Relaxed structures from a DFT study of C on Al's site at the prismatic stacking fault on (11-20) in AlN (P63mc)

They can include metastable forms and reference structures, such as a clean host or a free molecule. Learned potentials proposed many of the starting structures, and made any amorphous part.

A guest at one site (Al119CN120, charge +1), relaxed in r2SCAN:
240
Lattice="9.9579 0 0 0 10.7633 0 -2.4895 0 23.4933" pbc="T T T"
Al 0.01 0.894 0.746
N 3.081 0.897 0.74
Al 4.984 0.895 0.724
N 8.068 0.897 0.733
N 0.596 4.475 0.742
Al 2.497 4.482 0.722
N 5.576 4.481 0.726
Al 7.476 4.482 0.719
Al 0.007 6.271 0.724
N 3.085 6.276 0.727
Al 4.986 6.276 0.717
N 8.065 6.275 0.725
N 0.597 9.863 0.732
Al 2.497 9.864 0.721
N 5.575 9.865 0.725
Al 7.476 9.864 0.717
N 0.595 1.789 2.346
Al 2.498 1.796 2.291
N 5.571 1.791 2.289
Al 7.472 1.794 2.274
Al 0.002 3.585 2.294
N 3.084 3.588 2.285
Al 4.984 3.588 2.274
N 8.062 3.586 2.285
N 0.595 7.162 2.292
Al 2.495 7.17 2.275
N 5.573 7.171 2.281
Al 7.474 7.17 2.272
Al 0.005 8.957 2.271
N 3.085 8.966 2.284
Al 4.984 8.964 2.269
N 8.063 8.966 2.279
Al 4.993 0.9 3.841
N 8.069 0.888 3.832
Al 2.496 4.476 3.836
N 5.57 4.481 3.839
Al 7.472 4.487 3.828
Al 0.008 6.279 3.85
N 3.074 6.277 3.843
Al 4.979 6.278 3.829
N 8.067 6.278 3.837
N 0.605 9.863 3.824
Al 2.502 9.868 3.825
N 5.565 9.867 3.83
Al 7.461 9.863 3.816
Al -0.009 0.858 3.874
N 3.073 0.907 3.863
N 0.593 4.452 3.878
Al 2.483 1.767 5.427
N 5.641 1.781 5.402
Al 7.547 1.797 5.377
Al -0.009 3.568 5.437
N 3.07 3.557 5.39
Al 4.991 3.57 5.382
N 8.069 3.592 5.391
N 0.592 7.233 5.407
Al 2.495 7.193 5.386
N 5.568 7.185 5.383
Al 7.469 7.183 5.375
Al -0.01 9.031 5.369
N 3.07 8.995 5.407
Al 4.991 8.981 5.388
N 8.069 8.979 5.375
N 0.504 1.643 5.638
C -0.017 0.894 6.923
N 3.141 0.904 6.929
Al 5.016 0.887 6.927
N 8.372 0.902 6.927
N 0.601 4.5 6.932
Al 2.5 4.499 6.927
N 5.564 4.479 6.928
Al 7.458 4.505 6.926
Al -0.005 6.293 6.927
N 3.083 6.287 6.928
Al 4.979 6.274 6.926
N 8.057 6.292 6.928
Al 2.478 9.938 6.927
N 5.639 9.883 6.929
Al 7.545 9.877 6.927
N 0.503 10.164 6.926
N 0.514 1.648 8.206
Al 2.482 1.791 8.426
Al -0.008 3.544 8.423
N 5.645 1.775 8.457
Al 7.543 1.818 8.483
N 3.082 3.567 8.463
Al 4.991 3.552 8.476
N 8.075 3.6 8.463
N 0.598 7.218 8.457
Al 2.495 7.207 8.476
N 5.576 7.177 8.476
Al 7.468 7.198 8.485
Al -0.012 9.004 8.493
N 3.077 8.998 8.451
Al 4.99 8.961 8.472
N 8.074 8.983 8.484
Al 0.009 0.858 9.946
Al 4.994 0.902 9.99
N 3.071 0.976 9.971
N 8.09 0.953 9.994
N 0.606 4.355 9.971
N 5.58 4.414 9.992
Al 2.506 4.466 9.998
Al 7.478 4.483 10.001
Al 0.014 6.267 9.981
N 3.084 6.331 9.985
Al 4.984 6.271 9.999
N 8.079 6.332 9.99
N 0.618 9.808 9.999
N 5.573 9.811 9.995
Al 2.51 9.874 10.002
Al 7.466 9.87 10.011
Al 2.497 0.91 11.796
Al 7.485 0.901 11.807
N 0.6 0.984 11.761
N 5.585 0.972 11.789
N 3.097 4.414 11.795
N 8.072 4.413 11.795
Al 0.01 4.466 11.793
Al 4.994 4.483 11.806
N 0.605 6.318 11.776
Al 2.503 6.265 11.8
N 5.585 6.339 11.794
Al 7.483 6.27 11.804
N 3.095 9.819 11.795
N 8.071 9.808 11.799
Al 0.01 9.883 11.806
Al 4.991 9.88 11.809
Al 0.009 1.818 13.316
N 3.093 1.785 13.323
Al 4.986 1.817 13.326
N 8.075 1.784 13.329
N 0.605 3.596 13.324
Al 2.498 3.567 13.327
N 5.584 3.597 13.33
Al 7.476 3.566 13.329
Al 0.011 7.189 13.31
N 3.091 7.166 13.317
Al 4.986 7.196 13.322
N 8.076 7.164 13.321
Al 7.476 8.946 13.326
N 0.605 8.978 13.315
Al 2.499 8.951 13.32
N 5.582 8.98 13.324
N 0.598 0.903 14.868
Al 2.497 0.886 14.884
N 5.577 0.905 14.877
Al 7.477 0.885 14.888
Al 0.008 4.494 14.884
N 3.088 4.477 14.878
Al 4.987 4.495 14.888
N 8.067 4.476 14.88
N 0.598 6.288 14.87
Al 2.497 6.27 14.883
N 5.577 6.289 14.876
Al 7.477 6.269 14.885
Al 0.008 9.872 14.883
N 3.087 9.856 14.876
Al 4.987 9.875 14.887
N 8.067 9.855 14.878
Al 0.011 1.794 16.434
N 3.088 1.789 16.433
Al 4.99 1.795 16.439
N 8.068 1.788 16.436
N 0.599 3.59 16.432
Al 2.5 3.585 16.438
N 5.578 3.59 16.435
Al 7.479 3.584 16.44
Al 0.011 7.176 16.434
N 3.088 7.171 16.432
Al 4.99 7.177 16.438
N 8.068 7.17 16.434
N 0.599 8.972 16.432
Al 2.5 8.966 16.437
N 5.578 8.972 16.434
Al 7.479 8.966 16.439
N 0.599 0.898 17.991
Al 2.5 0.895 17.993
N 5.579 0.898 17.994
Al 7.48 0.895 17.997
N -1.89 4.481 17.995
Al 0.011 4.483 17.993
N 3.089 4.481 17.993
Al 4.99 4.484 17.994
N 0.599 6.279 17.99
Al 2.5 6.276 17.992
N 5.579 6.279 17.992
Al 7.479 6.276 17.994
N -1.89 9.863 17.994
Al 0.011 9.866 17.992
N 3.089 9.863 17.991
Al 4.99 9.866 17.994
Al 0.011 1.792 19.55
N 0.599 3.587 19.55
Al 2.5 3.586 19.548
Al 0.011 7.174 19.547
N 3.089 7.173 19.548
Al 4.99 7.174 19.548
N 0.599 8.969 19.549
Al 2.5 8.968 19.547
N 5.579 8.969 19.55
Al 7.479 8.968 19.55
N -1.89 1.79 19.557
N 3.089 1.791 19.551
Al 4.99 1.792 19.55
N 5.579 3.587 19.551
Al 7.479 3.586 19.552
N -1.89 7.172 19.551
N 0.598 0.897 21.111
Al 2.499 0.895 21.105
N 5.578 0.896 21.11
Al 7.479 0.895 21.113
N -1.891 4.48 21.113
Al 0.01 4.482 21.105
N 3.088 4.481 21.107
Al 4.989 4.483 21.104
N 0.598 6.278 21.106
Al 2.499 6.276 21.102
N 5.578 6.277 21.106
Al 7.479 6.276 21.105
N -1.89 9.864 21.11
Al 0.01 9.865 21.104
N 3.088 9.864 21.106
Al 4.989 9.865 21.103
N -1.892 1.789 22.684
Al 0.009 1.792 22.665
N 3.087 1.79 22.667
Al 4.989 1.791 22.661
N 0.597 3.586 22.666
Al 2.498 3.585 22.658
N 5.577 3.586 22.665
Al 7.477 3.584 22.666
N -1.892 7.171 22.668
Al 0.009 7.173 22.658
N 3.087 7.173 22.662
Al 4.988 7.173 22.657
N 0.597 8.969 22.665
Al 2.498 8.967 22.656
N 5.577 8.968 22.663
Al 7.477 8.967 22.66

A guest at one site (Al119CN120, charge +1), relaxed in r2SCAN:
240
Lattice="9.9579 0 0 0 10.7633 0 -2.4895 0 23.4933" pbc="T T T"
Al 0.008 0.89 0.721
N 3.088 0.898 0.733
Al 4.987 0.896 0.719
N 8.066 0.897 0.728
Al 2.501 4.491 0.74
N 5.574 4.486 0.737
Al 7.476 4.489 0.724
Al 0.005 6.28 0.743
N 3.087 6.283 0.734
Al 4.987 6.283 0.723
N 8.065 6.281 0.734
N 0.598 9.857 0.74
Al 2.498 9.865 0.724
N 5.576 9.866 0.729
Al 7.478 9.865 0.721
N 0.598 4.484 0.795
N 0.608 1.797 2.275
Al 2.506 1.799 2.275
N 5.568 1.8 2.279
Al 7.465 1.795 2.266
Al -0.006 3.555 2.325
N 3.076 3.602 2.313
Al 4.996 3.596 2.29
N 8.072 3.584 2.283
N 0.596 7.148 2.326
Al 2.5 7.171 2.285
N 5.573 7.177 2.288
Al 7.475 7.182 2.277
Al 0.011 8.975 2.299
N 3.078 8.972 2.292
Al 4.982 8.974 2.278
N 8.07 8.973 2.287
Al 4.994 0.915 3.837
N 8.072 0.911 3.823
Al -0.006 0.965 3.819
N 5.643 4.479 3.848
Al 7.549 4.493 3.827
N 3.073 6.252 3.838
Al 4.994 6.268 3.831
N 8.072 6.288 3.839
Al 2.498 9.887 3.836
N 5.572 9.883 3.83
Al 7.472 9.878 3.825
N 3.074 0.926 3.855
Al 2.485 4.463 3.878
Al -0.007 6.266 3.886
N 0.596 9.93 3.853
N 0.507 4.344 4.09
N 5.642 1.822 5.38
Al 7.549 1.805 5.378
Al 2.485 1.864 5.378
N 0.508 2.102 5.38
C -0.012 3.598 5.38
N 3.145 3.597 5.38
Al 5.021 3.592 5.377
N 8.374 3.598 5.38
N 0.604 7.203 5.379
Al 2.504 7.187 5.378
N 5.567 7.18 5.379
Al 7.463 7.195 5.378
Al 0.001 9 5.378
N 3.086 8.978 5.38
Al 4.984 8.978 5.378
N 8.061 8.984 5.38
N 0.506 4.339 6.666
N 3.073 0.935 6.904
Al 4.992 0.908 6.917
N 8.072 0.92 6.935
Al -0.008 0.959 6.938
Al 2.483 4.472 6.876
N 5.644 4.473 6.907
Al 7.548 4.502 6.928
Al -0.009 6.259 6.868
N 3.073 6.259 6.919
Al 4.993 6.259 6.923
N 8.072 6.295 6.918
N 0.595 9.927 6.904
Al 2.497 9.899 6.918
N 5.572 9.877 6.925
Al 7.471 9.889 6.929
Al -0.006 3.54 8.439
N 3.084 3.612 8.441
N 0.603 7.146 8.424
N 0.615 1.791 8.485
Al 2.505 1.822 8.487
N 5.576 1.792 8.476
Al 7.465 1.817 8.495
Al 4.995 3.576 8.468
N 8.08 3.594 8.473
Al 2.499 7.196 8.472
N 5.58 7.17 8.464
Al 7.474 7.206 8.481
Al 0.011 8.957 8.459
N 3.086 8.983 8.46
Al 4.982 8.954 8.479
N 8.077 8.984 8.466
N 0.61 4.447 9.925
Al 0.015 0.886 10.008
Al 4.994 0.893 10.008
N 3.099 0.96 9.997
N 8.077 0.959 10.001
N 5.584 4.428 9.988
Al 2.51 4.505 9.982
Al 7.481 4.494 10
Al 0.01 6.287 9.983
Al 4.996 6.285 10.004
N 8.074 6.347 9.993
N 3.1 6.353 9.994
N 0.608 9.792 9.991
N 5.587 9.802 9.998
Al 2.505 9.866 10.003
Al 7.485 9.867 10.006
Al 2.508 0.891 11.81
Al 7.485 0.89 11.813
N 0.611 0.952 11.8
N 5.589 0.958 11.804
N 3.091 4.419 11.786
N 8.082 4.418 11.791
Al 0.021 4.485 11.78
Al 4.992 4.486 11.803
N 0.608 6.336 11.784
Al 2.506 6.277 11.803
N 5.589 6.34 11.802
Al 7.486 6.276 11.808
N 3.099 9.801 11.801
N 8.079 9.799 11.803
Al 0.017 9.86 11.808
Al 4.997 9.866 11.811
Al 0.012 1.813 13.326
N 3.098 1.784 13.33
Al 4.991 1.815 13.33
N 8.077 1.783 13.332
N 0.607 3.598 13.313
Al 2.5 3.566 13.321
N 5.587 3.598 13.326
Al 7.482 3.566 13.324
Al 0.013 7.189 13.323
N 3.097 7.163 13.329
Al 4.991 7.194 13.33
N 8.078 7.162 13.331
Al 2.502 8.946 13.329
Al 7.481 8.945 13.331
N 0.609 8.972 13.33
N 5.588 8.976 13.333
N 0.601 0.905 14.882
Al 2.501 0.887 14.89
N 5.581 0.905 14.885
Al 7.48 0.886 14.892
Al 0.011 4.491 14.882
N 3.09 4.473 14.878
Al 4.991 4.493 14.888
N 8.07 4.473 14.882
N 0.602 6.284 14.879
Al 2.501 6.267 14.888
N 5.581 6.286 14.884
Al 7.48 6.267 14.891
Al 0.012 9.873 14.889
N 3.091 9.856 14.883
Al 4.991 9.875 14.891
N 8.07 9.856 14.885
Al 0.014 1.795 16.441
N 3.092 1.79 16.44
Al 4.993 1.796 16.443
N 8.071 1.789 16.442
N 0.601 3.591 16.436
Al 2.503 3.585 16.44
N 5.581 3.591 16.44
Al 7.483 3.585 16.444
Al 0.014 7.175 16.44
N 3.091 7.17 16.439
Al 4.993 7.176 16.443
N 8.071 7.17 16.442
N 0.602 8.971 16.44
Al 2.503 8.966 16.442
N 5.581 8.972 16.441
Al 7.482 8.966 16.444
N 0.602 0.899 17.999
Al 2.503 0.896 17.997
N 5.581 0.899 17.999
Al 7.482 0.896 17.999
N -1.888 4.481 18.004
Al 0.013 4.484 17.997
N 3.091 4.481 17.998
Al 4.993 4.485 17.998
N 0.602 6.28 17.998
Al 2.503 6.277 17.997
N 5.581 6.28 18
Al 7.482 6.277 18
N -1.887 9.863 18.001
Al 0.013 9.866 17.997
N 3.091 9.864 17.998
Al 4.992 9.867 17.998
N -1.888 1.793 19.558
Al 0.013 1.794 19.553
N 3.091 1.793 19.554
Al 4.992 1.794 19.552
N 0.6 3.59 19.559
Al 2.502 3.588 19.553
N 5.581 3.589 19.559
Al 7.482 3.588 19.562
N -1.888 7.172 19.561
Al 0.013 7.175 19.553
N 3.091 7.173 19.555
Al 4.992 7.175 19.553
N 0.601 8.97 19.556
Al 2.502 8.969 19.552
N 5.581 8.97 19.556
Al 7.481 8.968 19.555
N 0.6 0.899 21.114
Al 2.501 0.898 21.106
N 5.58 0.899 21.112
Al 7.48 0.897 21.109
N -1.889 4.482 21.132
Al 0.012 4.485 21.114
N 3.09 4.483 21.116
Al 4.992 4.485 21.11
N 0.6 6.279 21.114
Al 2.501 6.278 21.107
N 5.58 6.279 21.114
Al 7.48 6.278 21.115
N -1.889 9.864 21.117
Al 0.012 9.867 21.108
N 3.09 9.866 21.111
Al 4.991 9.867 21.106
N -1.89 1.793 22.674
Al 0.01 1.794 22.664
N 3.089 1.796 22.667
Al 4.989 1.795 22.66
N 0.594 3.592 22.682
Al 2.497 3.589 22.666
N 5.581 3.591 22.676
Al 7.481 3.589 22.689
N -1.891 7.169 22.683
Al 0.011 7.176 22.664
N 3.089 7.175 22.668
Al 4.989 7.176 22.662
N 0.599 8.97 22.669
Al 2.5 8.97 22.66
N 5.579 8.97 22.668
Al 7.478 8.965 22.667

A guest at one site (Al119CN120, charge +1), relaxed in r2SCAN:
240
Lattice="9.9579 0 0 0 10.7633 0 -2.4895 0 23.4933" pbc="T T T"
C -0.017 0.905 0.718
N 3.141 0.9 0.718
Al 5.017 0.901 0.718
N 8.371 0.902 0.718
N 0.601 4.511 0.718
Al 2.5 4.491 0.718
N 5.563 4.489 0.718
Al 7.459 4.499 0.718
Al -0.003 6.307 0.718
N 3.083 6.281 0.718
Al 4.98 6.286 0.718
N 8.057 6.287 0.718
Al 2.481 9.931 0.718
N 5.64 9.895 0.718
Al 7.545 9.872 0.718
N 0.504 10.173 0.718
N 0.503 1.651 2.006
Al 2.482 1.769 2.218
N 5.64 1.787 2.248
Al -0.011 3.573 2.21
N 0.592 7.237 2.244
N 3.07 8.995 2.242
Al 7.545 1.799 2.27
N 3.07 3.558 2.259
Al 4.99 3.575 2.265
N 8.068 3.594 2.258
Al 2.495 7.193 2.26
N 5.568 7.19 2.266
Al 7.469 7.184 2.271
Al -0.01 9.035 2.278
Al 4.991 8.986 2.259
N 8.068 8.98 2.274
Al -0.01 0.861 3.772
N 3.072 0.91 3.784
Al 4.992 0.903 3.806
N 8.069 0.892 3.814
N 0.592 4.454 3.77
Al 2.496 4.479 3.811
N 5.569 4.484 3.808
Al 7.471 4.49 3.82
Al 0.008 6.281 3.798
N 3.074 6.28 3.804
Al 4.978 6.281 3.818
N 8.067 6.281 3.81
N 0.604 9.866 3.822
Al 2.502 9.871 3.821
N 5.564 9.87 3.817
Al 7.461 9.866 3.831
N 0.594 1.789 5.302
Al 2.498 1.801 5.356
N 5.571 1.792 5.36
Al 7.472 1.799 5.373
Al 0.002 3.585 5.353
N 3.083 3.593 5.363
Al 4.984 3.588 5.373
N 8.062 3.591 5.364
N 0.594 7.162 5.357
Al 2.495 7.175 5.372
N 5.573 7.171 5.368
Al 7.474 7.175 5.375
Al 0.005 8.958 5.376
N 3.084 8.972 5.365
Al 4.984 8.965 5.378
N 8.062 8.971 5.37
Al 0.008 0.887 6.899
N 3.08 0.907 6.907
Al 4.982 0.888 6.921
N 8.067 0.907 6.915
N 0.595 4.469 6.907
Al 2.495 4.494 6.922
N 5.575 4.476 6.922
Al 7.473 4.494 6.926
Al 0.005 6.264 6.921
N 3.085 6.287 6.92
Al 4.984 6.269 6.927
N 8.065 6.286 6.923
N 0.596 9.857 6.916
Al 2.494 9.876 6.924
N 5.574 9.859 6.923
Al 7.474 9.877 6.928
N 0.604 1.782 8.454
Al 2.497 1.815 8.478
N 5.583 1.783 8.47
Al 7.478 1.815 8.483
Al 0.008 3.565 8.478
N 3.094 3.597 8.471
Al 4.987 3.566 8.485
N 8.073 3.597 8.473
N 0.604 7.164 8.47
Al 2.498 7.197 8.485
N 5.584 7.166 8.475
Al 7.477 7.196 8.487
Al 0.008 8.948 8.484
Al 4.987 8.948 8.487
N 3.094 8.98 8.472
N 8.073 8.98 8.476
Al 0.017 0.895 9.998
Al 4.995 0.895 10.006
N 3.097 0.961 10
N 8.078 0.961 10.003
N 0.608 4.419 10
N 5.588 4.42 10.005
Al 2.506 4.486 10.006
Al 7.485 4.486 10.008
Al 0.016 6.274 10.005
N 3.098 6.341 10.004
Al 4.995 6.275 10.008
N 8.077 6.34 10.006
N 0.609 9.805 10.002
N 5.588 9.805 10.005
Al 2.506 9.87 10.006
Al 7.485 9.87 10.008
Al 2.506 0.897 11.811
Al 7.486 0.897 11.815
N 0.608 0.964 11.807
N 5.588 0.962 11.811
N 3.098 4.42 11.81
N 8.078 4.42 11.813
Al 0.017 4.486 11.811
Al 4.996 4.486 11.813
N 0.609 6.34 11.809
Al 2.506 6.275 11.812
N 5.588 6.341 11.811
Al 7.485 6.275 11.814
N 3.098 9.806 11.809
N 8.078 9.805 11.812
Al 0.017 9.872 11.811
Al 4.996 9.871 11.813
Al 0.01 1.815 13.335
N 3.095 1.784 13.342
Al 4.989 1.815 13.336
N 8.075 1.784 13.349
N 0.606 3.598 13.342
Al 2.499 3.567 13.334
N 5.585 3.598 13.343
Al 7.478 3.566 13.338
Al 0.01 7.197 13.333
N 3.095 7.166 13.34
Al 4.989 7.197 13.334
N 8.075 7.166 13.343
Al 2.499 8.949 13.332
Al 7.479 8.949 13.335
N 0.606 8.981 13.34
N 5.585 8.98 13.342
N 0.597 0.907 14.899
Al 2.497 0.888 14.896
N 5.578 0.906 14.898
Al 7.477 0.888 14.905
Al 0.008 4.494 14.896
N 3.087 4.476 14.895
Al 4.987 4.494 14.896
N 8.066 4.475 14.901
N 0.598 6.288 14.895
Al 2.497 6.269 14.893
N 5.577 6.288 14.895
Al 7.476 6.269 14.897
Al 0.008 9.876 14.895
N 3.087 9.858 14.894
Al 4.987 9.877 14.894
N 8.067 9.858 14.898
Al 2.498 3.585 16.447
Al 0.008 7.178 16.447
N 3.087 7.173 16.45
Al 4.988 7.178 16.446
Al 2.498 8.968 16.445
Al 7.477 8.968 16.449
Al 0.008 1.797 16.454
N 3.086 1.79 16.455
Al 4.988 1.796 16.45
N 8.065 1.789 16.472
N 0.597 3.591 16.453
N 5.576 3.591 16.453
Al 7.477 3.584 16.455
N 8.065 7.171 16.456
N 0.597 8.974 16.452
N 5.577 8.974 16.451
N 0.591 0.901 18.022
Al 2.494 0.897 18.006
N 5.578 0.9 18.016
Al 7.478 0.896 18.029
N -1.895 4.476 18.024
Al 0.007 4.485 18.004
N 3.085 4.483 18.008
Al 4.985 4.486 18.002
N 0.595 6.28 18.009
Al 2.496 6.278 18
N 5.575 6.279 18.008
Al 7.475 6.273 18.006
N -1.894 9.864 18.014
Al 0.007 9.867 18.003
N 3.085 9.867 18.007
Al 4.986 9.868 17.999
N -1.895 1.791 19.629
Al 0.008 1.799 19.573
N 3.081 1.794 19.57
Al 4.982 1.797 19.557
N 0.594 3.591 19.567
Al 2.494 3.591 19.556
N 5.572 3.589 19.567
Al 7.47 3.587 19.576
N -1.895 7.165 19.573
Al 0.005 7.173 19.558
N 3.083 7.174 19.563
Al 4.985 7.173 19.555
N 0.595 8.969 19.565
Al 2.494 8.967 19.552
N 5.573 8.969 19.561
Al 7.473 8.96 19.554
N 0.582 0.909 21.146
Al 2.502 0.904 21.123
N 5.579 0.891 21.116
Al 0.006 4.478 21.118
N 3.08 4.485 21.121
Al 4.981 4.489 21.11
N 0.585 6.279 21.125
Al 2.489 6.282 21.111
N 5.577 6.28 21.119
Al 7.476 6.282 21.132
N -1.885 9.867 21.108
Al 0.012 9.87 21.108
N 3.075 9.871 21.112
Al 4.971 9.866 21.099
Al 7.459 0.862 21.158
N -1.897 4.455 21.16
Al -0.008 1.768 22.711
N 3.15 1.787 22.682
Al 5.056 1.799 22.66
N 0.58 3.558 22.671
Al 2.501 3.576 22.664
N 5.579 3.594 22.672
Al 7.458 3.573 22.719
N -1.897 7.237 22.686
Al 0.005 7.193 22.669
N 3.079 7.191 22.664
Al 4.979 7.184 22.658
N 0.581 8.995 22.687
Al 2.501 8.986 22.67
N 5.579 8.98 22.656
Al 7.458 9.035 22.652
N -1.986 1.651 22.923

A guest at one site (Al119CN120, charge +1), relaxed in r2SCAN:
240
Lattice="9.9579 0 0 0 10.7633 0 -2.4895 0 23.4933" pbc="T T T"
N 5.489 4.339 0.454
Al 0.018 0.911 0.707
N 3.096 0.905 0.721
N 8.056 0.92 0.689
Al 4.976 0.96 0.726
N 0.667 4.476 0.695
Al 2.573 4.487 0.718
Al 7.467 4.457 0.666
N 8.055 6.246 0.706
Al 0.018 6.264 0.713
N 3.096 6.282 0.705
Al 4.975 6.261 0.658
N 0.596 9.879 0.713
Al 2.496 9.872 0.719
N 5.578 9.926 0.691
Al 7.48 9.882 0.708
Al 4.976 3.55 2.219
N 8.058 3.598 2.232
N 5.578 7.143 2.218
Al 4.993 8.971 2.245
N 0.592 1.796 2.265
Al 2.489 1.791 2.279
N 5.59 1.792 2.27
Al 7.488 1.795 2.269
Al 0.02 3.592 2.254
N 3.096 3.58 2.262
N 0.597 7.173 2.256
Al 2.499 7.178 2.267
Al 7.481 7.167 2.258
Al 0.006 8.97 2.266
N 3.094 8.969 2.258
N 8.06 8.968 2.252
N 5.58 4.479 3.748
Al 0.011 0.892 3.825
N 3.09 0.895 3.816
Al 4.99 0.885 3.823
N 8.07 0.895 3.811
N 0.598 4.482 3.806
Al 2.5 4.486 3.821
Al 7.483 4.488 3.804
Al 0.012 6.279 3.821
N 3.089 6.278 3.81
Al 4.987 6.275 3.801
N 8.069 6.28 3.81
N 0.601 9.861 3.814
Al 2.502 9.862 3.823
N 5.58 9.852 3.804
Al 7.48 9.862 3.819
Al 4.995 3.583 5.349
N 0.602 1.79 5.371
Al 2.503 1.795 5.378
N 5.582 1.788 5.364
Al 7.482 1.794 5.373
Al 0.011 3.584 5.371
N 3.095 3.591 5.363
N 8.066 3.591 5.356
N 0.603 7.17 5.37
Al 2.503 7.176 5.376
N 5.58 7.163 5.355
Al 7.482 7.175 5.372
Al 0.014 8.964 5.377
N 3.092 8.969 5.371
Al 4.992 8.96 5.371
N 8.07 8.97 5.369
Al 0.014 0.885 6.929
N 3.094 0.904 6.926
Al 4.992 0.886 6.926
N 8.072 0.904 6.923
N 0.603 4.473 6.922
Al 2.504 4.492 6.926
N 5.582 4.472 6.905
Al 7.482 4.492 6.92
Al 0.013 6.267 6.928
N 3.093 6.285 6.924
Al 4.992 6.266 6.92
N 8.071 6.285 6.922
N 0.604 9.856 6.926
Al 2.503 9.874 6.929
N 5.582 9.854 6.92
Al 7.482 9.874 6.927
N 0.612 1.783 8.479
Al 2.506 1.813 8.489
N 5.591 1.783 8.476
Al 7.484 1.813 8.487
Al 0.016 3.565 8.487
N 3.102 3.596 8.477
Al 4.996 3.565 8.479
N 8.08 3.597 8.473
N 0.612 7.163 8.478
Al 2.506 7.194 8.489
N 5.591 7.162 8.473
Al 7.484 7.194 8.486
Al 0.016 8.946 8.489
Al 4.995 8.946 8.486
N 3.102 8.976 8.479
N 8.08 8.977 8.478
Al 0.023 0.892 10.01
Al 5.002 0.893 10.009
N 3.106 0.958 10.01
N 8.084 0.958 10.008
N 0.616 4.419 10.009
N 5.594 4.42 10.004
Al 2.514 4.485 10.011
Al 7.492 4.486 10.007
Al 0.024 6.274 10.01
N 3.105 6.339 10.011
Al 5.002 6.274 10.007
N 8.084 6.34 10.008
N 0.616 9.801 10.01
N 5.594 9.801 10.008
Al 2.513 9.867 10.011
Al 7.492 9.867 10.009
Al 2.513 0.893 11.817
Al 7.492 0.892 11.815
N 0.616 0.958 11.816
N 5.595 0.959 11.815
N 3.105 4.42 11.822
N 8.083 4.419 11.815
Al 0.024 4.485 11.816
Al 5.003 4.486 11.815
N 0.616 6.339 11.816
Al 2.513 6.274 11.818
N 5.594 6.339 11.814
Al 7.492 6.274 11.814
N 3.105 9.801 11.818
N 8.084 9.801 11.815
Al 0.023 9.866 11.816
Al 5.002 9.867 11.815
Al 0.016 1.813 13.337
N 3.102 1.782 13.349
Al 4.995 1.813 13.337
N 8.081 1.783 13.346
N 0.613 3.596 13.35
Al 2.506 3.565 13.346
Al 7.484 3.565 13.338
Al 0.016 7.194 13.338
Al 4.995 7.194 13.338
N 8.08 7.163 13.346
Al 2.505 8.945 13.339
Al 7.484 8.946 13.336
N 0.612 8.976 13.347
N 5.591 8.977 13.346
N 5.59 3.597 13.35
N 3.101 7.162 13.353
N 0.604 0.904 14.899
Al 2.503 0.885 14.899
N 5.582 0.904 14.901
Al 7.482 0.885 14.896
Al 0.014 4.492 14.9
N 3.093 4.472 14.92
Al 4.992 4.492 14.904
N 8.071 4.473 14.903
N 0.604 6.285 14.901
Al 2.502 6.266 14.905
N 5.582 6.285 14.902
Al 7.481 6.267 14.897
Al 0.013 9.874 14.896
N 3.093 9.854 14.905
Al 4.992 9.874 14.898
N 8.072 9.856 14.898
Al 0.014 1.795 16.447
Al 0.013 7.176 16.449
Al 7.482 8.964 16.448
N 3.092 1.788 16.461
Al 4.992 1.794 16.451
N 8.071 1.79 16.453
N 0.605 3.591 16.462
Al 2.506 3.583 16.476
N 5.576 3.591 16.468
Al 7.48 3.584 16.454
N 3.091 7.163 16.47
Al 4.993 7.175 16.452
N 8.071 7.17 16.455
N 0.603 8.969 16.454
Al 2.503 8.96 16.454
N 5.581 8.97 16.455
N 0.601 0.895 18.009
Al 2.501 0.885 18.002
N 5.58 0.895 18.014
Al 7.479 0.892 17.999
N -1.891 4.482 18.018
Al 0.01 4.486 18.005
Al 4.994 4.488 18.021
N 0.6 6.278 18.015
Al 2.498 6.275 18.024
N 5.579 6.28 18.015
Al 7.48 6.279 18.004
N -1.889 9.861 18.011
Al 0.012 9.862 18.002
N 3.09 9.852 18.021
Al 4.991 9.862 18.005
N 3.09 4.479 18.077
Al -0.001 1.791 19.547
N -1.897 1.796 19.56
N 3.1 1.792 19.555
Al 4.998 1.795 19.556
N 0.607 3.58 19.563
Al 2.486 3.55 19.606
N 5.568 3.598 19.593
Al 7.488 3.592 19.571
N 3.088 7.143 19.607
N -1.893 7.173 19.568
Al 0.009 7.178 19.558
Al 4.992 7.167 19.566
N 0.605 8.969 19.567
Al 2.504 8.971 19.579
N 5.57 8.968 19.572
Al 7.474 8.97 19.559
N 0.607 0.905 21.104
N 5.566 0.92 21.135
Al 7.487 0.911 21.118
Al 2.486 0.96 21.099
N -1.822 4.476 21.129
Al 0.083 4.487 21.107
N 5.565 6.246 21.119
N 0.606 6.282 21.12
Al 7.486 6.264 21.112
N -1.894 9.879 21.111
Al 0.007 9.872 21.106
N 3.088 9.926 21.134
Al 4.991 9.882 21.116
Al 4.978 4.457 21.159
Al 2.485 6.261 21.167
N 2.999 4.339 21.371
N -1.822 1.82 22.659
Al 0.083 1.797 22.659
Al 4.977 1.856 22.659
N 3 2.099 22.659
N 0.909 3.59 22.659
C 2.48 3.593 22.659
N 5.637 3.589 22.659
Al 7.513 3.59 22.659
N -1.899 7.178 22.659
Al -0.003 7.187 22.659
N 3.097 7.199 22.659
Al 4.996 7.18 22.659
N 0.596 8.976 22.659
Al 2.493 8.995 22.659
N 5.579 8.97 22.659
Al 7.476 8.975 22.659
